Relaxed structures: amorphous Hf72Al22Zr6 oxynitride with 6% N

A learned potential made each cell by melting and quenching, and DFT then relaxed it at 0 K.

A cell of the glass, with its volume free (Al8Hf26N4O62Zr2), relaxed in r2SCAN+rVV10:
102
Lattice="10.7495 0 0 0 10.7495 0 0 0 10.7495" pbc="T T T"
Al 10.337 0.087 0.128
Al 6.945 3.999 0.228
N 0.134 5.942 0.585
Hf 3.646 6.784 0.667
O 10.281 9.111 0.689
O 4.655 0.116 0.864
O 7.66 10.389 0.915
Hf 10.104 4.139 0.951
Hf 5.918 9.286 1.004
Hf 4.805 2.155 1.156
O 6.814 2.474 1.291
O 7.97 7.861 1.347
Al 6.911 6.453 1.382
O 10.067 1.126 1.54
O 2.156 7.872 1.464
O 1.91 10.505 1.605
O 2.842 2.175 1.82
O 2.759 5.359 1.773
N 5.301 7.284 1.788
O 7.337 4.829 1.879
O 0.699 3.5 2.241
Hf 1.068 1.386 2.619
O 4.751 3.763 2.608
Hf 1.034 6.255 2.625
Hf 7.861 0.569 2.682
O 6.389 9.714 2.941
O 5.713 1.461 3.106
Hf 2.79 3.816 3.143
O 9.731 5.94 3.062
Hf 9.081 8.002 3.09
Hf 2.177 9.126 3.119
Hf 6.65 3.487 3.323
O 0.442 8.058 3.399
O 8.381 2.388 3.511
O 9.171 9.966 3.482
O 4.01 9.688 3.651
Hf 5.182 7.811 3.893
O 7.285 7.482 3.964
O 1.068 10.545 3.987
O 3.093 7.389 4.075
O 1.879 2.281 4.271
N 1.484 5.219 4.369
O 7.59 4.92 4.477
Hf 5.474 0.091 4.573
O 7.395 0.554 4.943
O 10.286 3.497 4.998
Zr 9.433 5.342 5.045
O 3.419 4.005 5.218
O 9.434 7.857 5.155
O 5.15 6.184 5.253
Hf 10.463 9.732 5.332
O 5.982 3.247 5.365
O 5.762 8.977 5.442
Hf 8.733 2.005 5.575
Hf 3.073 6.072 5.637
O 10.256 0.858 5.798
Hf 1.336 3.439 5.855
Hf 7.515 8.093 5.988
O 4.657 1.165 6.082
Al 4.396 2.959 6.242
Hf 6.606 4.884 6.426
O 8.496 3.829 6.487
O 8.258 6.264 6.593
O 1.024 8.996 6.553
O 1.688 5.264 7.035
O 8.398 9.56 6.95
O 3.409 7.538 7.181
O 2.879 2.304 7.317
O 4.824 4.232 7.475
O 0.306 2.909 7.622
O 6.372 7.142 7.648
O 8.395 1.614 7.662
O 5.605 9.816 7.811
Al 1.988 8.456 7.859
Hf 4.387 0.671 8.031
O 7.268 4.491 8.406
Hf 7.518 10.71 8.407
Hf 9.098 3.387 8.458
O 9.83 5.341 8.496
Hf 4.834 8.102 8.548
O 3.052 9.803 8.535
Zr 8.002 6.402 8.81
O 6.02 1.297 8.855
Hf 1.036 5.433 8.987
Hf 1.689 2.346 9.05
Al 4.385 4.513 9.166
N 1.415 7.436 9.284
O 2.65 4.153 9.426
O 4.381 6.247 9.576
O 9.26 7.709 9.662
O 9.071 10.509 9.669
O 3.459 1.41 9.805
O 6.815 8.846 9.863
O 1.043 0.572 9.976
O 0.269 3.449 10.042
O 8.558 3.529 10.435
O 5.21 3.698 10.503
O 6.999 5.853 10.479
Al 0.088 7.634 10.547
O 4.166 8.674 10.512
Hf 2.894 10.376 10.616
Al 8.503 9.01 10.676

A cell of the glass, with its volume free (Al8Hf26N4O62Zr2), relaxed in r2SCAN+rVV10:
102
Lattice="10.6052 0 0 0 10.6052 0 0 0 10.6052" pbc="T T T"
O 1.029 6.096 0.203
O 9.262 0.298 0.33
Hf 5.386 0.666 0.305
N 1.605 0.446 0.533
Al 10.136 7.201 0.511
O 4.019 2.271 0.688
O 8.027 7.842 0.695
O 4.711 8.237 0.702
O 1.898 3.537 0.877
Hf 2.681 9.224 0.887
O 9.728 3.484 1.061
O 6.795 10.047 1.14
O 6.517 2.22 1.223
Hf 5.541 4.18 1.282
O 6.239 6.144 1.299
O 0.509 8.622 1.261
Hf 10.508 10.448 1.774
O 4.149 0.118 1.994
Hf 2.546 1.721 1.953
Hf 6.398 8.165 1.974
Hf 0.54 4.597 2.099
O 10.11 6.372 2.221
Hf 8.218 2.687 2.357
O 4.149 5.025 2.635
O 2.85 8.23 2.592
O 7.035 4.208 2.863
O 9.081 9.406 2.959
O 9.556 1.241 3.103
O 1.544 0.159 3.221
Al 3.513 6.73 3.244
O 1.526 3.041 3.3
O 3.956 2.273 3.442
O 7.745 7.141 3.475
O 5.23 7.187 3.493
O 9.746 3.741 3.581
O 1.989 5.676 3.583
O 6.194 9.464 3.604
Hf 5.217 0.673 3.766
Hf 9.685 7.637 3.765
N 7.043 1.69 4.006
Al 2.352 9.219 4.018
Hf 6.532 5.717 4.118
Zr 3.219 4.013 4.293
O 0.87 8.388 4.482
Hf 8.204 10.436 4.516
Hf 0.05 2.249 4.57
O 3.637 10.282 4.794
O 5.099 4.327 4.942
N 3.341 7.665 5.046
O 10.26 6.184 5.124
Hf 5.253 8.421 5.355
Hf 6.503 2.946 5.535
O 7.726 4.616 5.471
Hf 1.665 6.732 5.53
O 9.03 8.869 5.53
O 9.43 0.967 5.705
O 1.915 2.104 5.832
O 6.479 10.246 5.778
O 4.847 1.699 5.863
Al 3.232 0.966 5.968
O 6.256 6.805 5.962
O 2.281 4.778 6.073
O 10.252 3.282 6.317
Hf 9.377 5.149 6.559
O 7.183 1.984 7.152
O 8.584 6.921 7.295
O 0.919 7.515 7.3
O 5.055 8.887 7.331
O 3.444 0.214 7.497
Hf 5.661 0.262 7.544
Hf 1.434 3.44 7.517
O 5.661 4.655 7.51
Al 6.923 6.145 7.529
Hf 9.756 8.628 7.465
Hf 9.293 1.329 7.77
O 0.362 10.512 7.891
O 8.062 4.602 8.098
O 8.411 10.13 8.111
O 0.166 5.049 8.169
O 3.656 6.751 8.338
Al 4.305 5.162 8.511
O 2.576 2.259 8.819
O 0.065 2.513 8.751
O 2.557 4.654 8.806
Hf 6.528 3.333 8.935
Hf 2.015 0.349 9.021
Hf 1.638 6.547 8.988
O 5.457 1.647 9.065
O 6.402 6.848 9.12
O 8.289 2.296 9.331
Zr 4.648 8.308 9.258
O 6.214 9.878 9.351
O 9.805 8.308 9.511
Hf 9.422 3.981 9.714
O 2.352 8.392 9.664
N 4.768 4.281 9.997
O 3.803 10.257 9.955
Hf 8.143 9.542 10.138
Al 3.118 3.378 10.156
O 9.153 5.912 10.284
O 7.316 4.335 10.55
Al 7.417 6.203 10.553

A cell of the glass, with its volume free (Al8Hf26N4O62Zr2), relaxed in r2SCAN+rVV10:
102
Lattice="10.6821 0 0 0 10.6821 0 0 0 10.6821" pbc="T T T"
O 3.553 4.533 0.173
O 9.196 0.737 0.417
O 5.817 6.34 0.436
Hf 1.408 7.45 0.404
O 6.476 9.11 0.425
N 9.943 8.431 0.469
O 3.263 1.745 0.568
O 10.03 3.395 0.626
O 3.494 7.421 0.651
O 0.532 5.795 0.837
Hf 2.844 10.634 1.028
O 0.914 0.592 1.054
Hf 7.472 0.13 1.167
O 6.331 1.83 1.262
O 7.498 4.579 1.532
Hf 5.198 7.817 1.573
Hf 9.54 5.314 1.731
Hf 10.35 1.96 1.932
O 4.407 9.66 2.138
O 1.294 8.124 2.42
Hf 9.897 8.648 2.538
O 8.347 1.576 2.57
O 8.062 9.665 2.718
Hf 7.162 3.202 2.888
O 1.367 2.631 3.024
O 9.611 3.756 3.065
O 10.254 0.094 3.185
O 2.506 0.332 3.189
O 5.162 3.446 3.205
N 9.243 6.844 3.167
O 5.072 6.86 3.283
O 1.06 5.613 3.807
Al 3.872 10.017 3.754
Hf 3.405 2.452 3.905
O 7.186 4.92 4.238
Hf 8.491 0.469 4.309
Hf 5.196 5.205 4.281
O 4.556 0.817 4.4
Hf 0.542 3.87 4.541
Hf 1.547 7.394 4.464
Hf 0.946 0.541 4.611
O 3.289 4.387 4.634
Al 8.611 6.043 4.714
O 3.347 8.656 4.718
O 7.324 2.132 4.837
O 0.638 9.173 4.776
O 6.708 10.242 4.9
N 10.073 1.925 5.2
O 2.079 2.145 5.378
O 9.56 4.716 5.458
O 9.016 9.728 5.765
O 8.061 7.203 5.965
Al 7.378 8.97 5.988
Zr 5.651 0.856 6.144
O 4.793 2.774 6.061
O 0.225 7.184 6.083
Hf 8.556 3.111 6.224
O 2.663 6.522 6.214
O 5.841 8.054 6.208
O 5.055 5.487 6.313
Al 3.157 4.777 6.394
O 1.008 0.17 6.634
O 1.363 4.285 6.561
Hf 3.864 8.155 6.648
Hf 10.62 9.091 6.888
O 7.36 4.613 7.018
O 4.341 10.192 7.104
O 6.939 1.983 7.388
Zr 0.941 2.154 7.371
Hf 6.677 6.547 7.395
O 6.987 10.138 7.448
O 2.099 8.781 7.511
Hf 5.629 3.675 7.667
Hf 0.842 6.135 7.703
O 2.934 1.784 7.994
N 9.433 2.243 7.952
O 3.619 4.51 8.132
Al 8.18 0.745 8.209
O 9.876 5.242 8.19
O 4.84 7.698 8.491
O 9.442 10.147 8.465
Hf 2.726 10.476 8.473
O 10.451 7.766 8.566
O 7.53 7.806 8.815
O 1.03 0.756 9.034
O 5.959 5.339 8.977
O 1.037 3.409 9.121
Hf 5.962 9.381 9.142
O 5.028 2.633 9.309
O 2.11 6.536 9.283
Hf 9.639 3.724 9.383
O 7.042 0.592 9.699
Hf 2.98 3.026 9.73
Al 9.083 7.491 9.709
O 7.523 3.498 9.838
Hf 4.084 6.041 9.786
O 4.229 10.214 9.86
Al 6.398 2.198 10.23
Hf 10.573 10.273 10.194
O 1.848 9.411 10.3
O 8.675 5.899 10.447
Al 7.037 5.158 10.544

A cell of the glass, with its volume free (Al8Hf26N4O62Zr2), relaxed in r2SCAN+rVV10:
102
Lattice="10.6836 0 0 0 10.6836 0 0 0 10.6836" pbc="T T T"
O 8.189 9.955 0.138
O 8.979 4.844 0.217
O 0.688 7.252 0.17
N 3.856 6.139 0.45
O 8.383 2.367 0.473
N 0.131 10.347 0.576
O 1.438 4.925 1.126
Hf 4.982 7.869 1.051
O 2.372 0.956 1.176
O 6.855 6.973 1.202
Hf 6.483 2.68 1.251
Hf 1.486 2.761 1.416
O 9.238 7.48 1.399
Hf 9.079 0.571 1.453
O 5.138 1.225 1.493
Al 9.137 3.758 1.739
Al 1.623 10.077 1.774
O 3.293 9.154 1.885
O 10.276 2.36 2.081
O 5.34 4.281 2.055
Hf 0.305 6.478 2.061
Hf 3.432 5.194 2.339
O 0.979 8.42 2.549
O 6.113 9.021 2.528
O 7.346 1.088 2.631
O 7.665 3.555 2.718
Hf 7.798 7.928 2.763
O 2.712 3.364 2.895
O 9.846 4.966 2.879
O 4.443 6.933 2.933
O 8.973 9.761 2.945
Hf 5.382 0.087 3.217
O 1.934 6.235 3.313
O 1.047 10.649 3.433
O 3.662 1.006 3.62
Hf 2.874 8.013 3.557
O 7.367 6.259 3.84
Hf 6.125 4.641 3.879
O 9.731 7.366 3.996
Hf 10.452 9.258 4.226
O 5.646 2.607 4.275
Hf 7.495 1.896 4.591
N 4.251 4.863 4.622
O 4.168 9.385 4.583
Hf 9.135 5.587 4.74
Hf 3.538 2.859 4.765
O 6.534 0.088 4.88
O 1.593 1.975 4.877
Hf 2.49 0.113 4.976
O 1.626 8.727 5.104
O 7.82 3.947 5.201
O 9.431 1.489 5.396
O 0.173 4.742 5.519
O 7.477 8.347 5.774
Hf 0.243 2.754 6.045
O 3.796 1.283 6.097
Zr 5.642 9.077 6.11
O 9.785 9.565 6.179
O 4.928 7.263 6.462
O 2.621 3.802 6.564
Hf 4.12 5.487 6.61
O 2.295 6.5 6.576
O 8.289 5.968 6.671
O 7.198 1.685 6.807
Al 7.723 4.326 7.046
Al 0.833 5.583 6.965
O 10.565 7.117 6.975
O 2.225 10.218 6.976
Hf 8.72 0.401 7.138
O 5.831 4.197 7.05
O 9.463 3.568 7.299
Hf 8.697 7.873 7.283
Hf 1.51 8.361 7.279
Al 3.601 0.445 7.678
O 1.083 1.901 7.678
O 5.035 10.115 7.659
O 7.687 9.637 8.12
Hf 6.061 2.51 8.328
O 4.051 2.073 8.46
Hf 2.278 3.332 8.566
O 9.48 1.221 8.731
N 0.825 4.822 8.694
O 3.655 4.995 8.717
O 0.038 9.316 8.674
O 7.641 3.657 8.76
O 2.411 7.754 8.888
O 2.715 0.24 9.345
Hf 9.606 3.436 9.311
O 8.641 7.365 9.339
Hf 0.696 0.489 9.382
O 6.359 5.892 9.581
O 6.193 1.007 9.711
Al 6.761 10.018 9.655
Hf 2.105 6.139 9.941
Al 4.926 5.084 10.01
O 0.537 2.448 10.176
O 5.459 3.356 10.273
O 5.459 9.112 10.332
Zr 3.98 1.36 10.529
Al 7.781 6.237 10.487
Hf 9.882 8.594 10.467
O 2.93 3.101 10.588

A cell of the glass, with its volume free (Al8Hf26N4O62Zr2), relaxed in r2SCAN+rVV10:
102
Lattice="10.6075 0 0 0 10.6075 0 0 0 10.6075" pbc="T T T"
O 1.515 1.854 0.084
O 9.439 7.002 0.097
O 4.381 8.368 0.224
O 8.886 2.845 0.332
Al 3.397 6.889 0.335
O 0.922 9.326 0.4
Al 0.439 6.038 0.558
Zr 8.143 0.746 0.66
O 6.206 1.627 0.724
O 6.736 7.044 0.71
O 4.388 3.813 0.812
Hf 0.154 3.039 1.038
Al 10.124 8.497 1.028
Al 6.13 3.4 1.151
Hf 2.008 0.176 1.306
O 10.124 0.816 1.512
O 3.962 0.851 1.569
O 9.923 5.016 1.658
O 1.69 4.48 1.868
Hf 8.246 6.203 1.868
O 3.83 6.388 1.959
O 0.615 7.181 1.998
O 6.024 9.864 1.977
O 7.31 4.376 2.133
Hf 5.297 8.027 2.063
O 8.772 8.305 2.172
O 2.863 9.078 2.325
Hf 3.576 4.438 2.578
O 7.755 1.456 2.654
Hf 5.559 0.965 2.925
O 5.42 3.027 2.927
O 1.642 1.096 3.065
O 10.313 2.95 3.069
O 6.782 7.001 3.161
Hf 10.069 0.879 3.539
Hf 0.313 4.895 3.544
Hf 1.748 8.022 3.488
O 0.172 9.345 3.524
O 9.221 6.157 3.835
Hf 7.424 3.221 3.891
O 4.746 8.202 4.028
O 2.488 3.467 4.103
Hf 9.06 8.321 4.161
O 4.115 0.331 4.293
O 1.796 6.05 4.329
O 4.409 5.26 4.358
O 8.456 10.179 4.399
Hf 5.922 6.505 4.837
Hf 2.549 1.572 4.877
O 6.389 1.647 4.9
O 8.833 2.081 4.942
N 7.162 4.793 5.233
O 0.667 0.968 5.279
O 10.169 4.337 5.447
O 2.292 8.598 5.448
Al 7.688 0.586 5.606
O 10.291 7.625 5.628
Hf 4.171 9.363 5.62
O 7.638 7.533 5.722
O 4.151 2.693 5.843
Hf 3.234 4.488 5.837
Hf 9.047 5.849 6.15
Zr 10.279 2.269 6.427
O 5.123 7.664 6.353
N 6.154 10.175 6.469
O 1.631 3.195 6.599
O 3.312 0.465 6.781
O 8.942 0.623 6.857
Hf 5.241 1.396 6.912
Al 6.589 4.346 6.903
Hf 1.231 7.587 6.943
Al 6.859 8.536 7.054
O 2.441 5.851 7.204
N 4.892 4.865 7.357
O 6.782 2.675 7.514
O 10.526 6.108 7.624
O 7.984 5.019 7.779
O 8.374 8.778 8
O 0.582 0.995 8.063
O 9.977 3.361 8.131
Hf 4.427 6.795 8.086
O 2.974 8.189 8.126
Hf 1.032 4.525 8.246
O 0.558 8.871 8.339
O 6.25 7.59 8.504
Hf 9.636 10.306 8.482
Hf 2.393 1.36 8.783
O 4.644 1.663 8.929
O 2.691 3.443 8.915
Hf 8.175 3.209 9.062
O 8.388 1.176 9.266
Hf 4.59 3.877 9.343
Al 1.911 8.805 9.559
O 4.154 5.814 9.798
Hf 7.651 8.144 9.885
N 2.937 10.36 9.863
O 6.544 3.938 10.049
O 0.507 4.569 10.149
O 6.685 9.877 10.108
O 1.785 7.004 10.259
O 9.114 9.575 10.465
Hf 4.876 0.017 10.559

A cell of the glass, with its volume free (Al8Hf25N4O62Zr3), relaxed in r2SCAN+rVV10:
102
Lattice="10.9182 0 0 0 10.9182 0 0 0 10.9182" pbc="T T T"
O 0.634 10.046 0.041
Hf 10.213 3.402 0.059
O 1.03 7.408 0.103
O 3.12 9.991 0.145
O 1.242 4.287 0.187
Hf 7.125 2.121 0.267
Zr 9.546 10.729 0.308
O 5.735 8.997 0.448
O 0.1 1.57 0.543
O 5.645 3.54 0.613
Al 1.893 8.872 0.817
O 8.364 3.613 0.896
O 5.577 6.195 0.907
O 2.71 1.762 0.999
Hf 7.518 5.414 0.972
O 9.187 6.362 0.987
O 5.439 0.862 1.122
Hf 2.288 5.765 1.255
N 8.131 0.822 1.424
O 9.202 9.203 1.432
O 3.177 7.663 1.571
Hf 4.376 2.545 1.937
Hf 5.114 7.848 1.878
O 3.296 4.268 2.032
Hf 10.24 7.658 2.045
O 10.61 3.695 2.136
Zr 1.31 2.447 2.444
O 1.008 8.889 2.36
O 0.803 6.149 2.509
Hf 6.827 0.266 2.865
O 6.154 9.285 3.049
O 7.331 5.467 3.098
O 0.696 0.825 3.231
O 6.161 2.447 3.162
O 3.311 2.014 3.604
Hf 10.609 5.003 3.766
N 9.568 7.048 3.912
O 5.208 7.217 3.951
O 3.344 9.942 4.031
Zr 1.294 10.015 3.972
O 1.192 3.662 4.221
Hf 7.058 3.861 4.344
O 5.515 0.25 4.647
O 7.975 0.229 4.557
O 9.097 3.938 4.632
O 10.322 9.622 4.626
Hf 7.633 6.884 4.775
Hf 5.032 9.139 4.91
Hf 3.635 1.057 5.324
O 3.515 5.123 5.282
Al 4.798 6.208 5.382
O 0.438 5.763 5.645
Al 9.262 10.621 5.649
N 6.424 5.364 5.696
O 1.471 8.524 5.695
O 1.694 0.293 5.816
Al 6.709 0.966 5.801
O 7.525 2.5 5.752
Hf 10.469 7.809 5.773
O 6.912 8.535 5.827
Hf 1.963 4.297 5.979
Al 9.209 2.918 6.172
O 8.889 6.456 6.341
O 4.394 7.672 6.322
O 9.919 1.222 6.366
O 5.217 1.749 6.462
O 4.024 10.215 6.547
N 2.739 2.497 6.811
O 0.003 3.443 6.759
O 9.372 9.246 6.829
Hf 2.26 9.615 7.128
O 7.5 0.185 7.179
Hf 0.882 1.59 7.266
O 8.595 4.084 7.449
Hf 10.271 5.272 7.585
Hf 7.042 5.34 7.849
O 0.121 7.252 7.866
Hf 7.645 8.955 7.898
O 1.633 5.054 8.117
Al 4.633 7.874 8.07
Hf 4.449 2.278 8.214
O 5.748 3.791 8.406
O 7.735 7.144 8.448
O 1.205 10.803 8.377
O 5.142 6.279 8.479
O 2.909 8.22 8.531
O 5.627 9.226 8.64
Al 7.864 0.806 8.774
O 1.06 2.365 9.192
Hf 1.574 6.879 9.187
O 3.625 0.744 9.259
O 6.245 1.144 9.481
Al 1.891 3.904 9.498
O 10.26 4.784 9.486
O 8.445 10.184 9.461
O 3.568 3.5 9.612
O 8.766 1.933 9.805
O 7.083 5.161 9.955
Hf 4.977 4.972 10.057
O 3.107 5.938 10.257
Hf 4.992 10.464 10.341
Hf 1.804 0.668 10.388
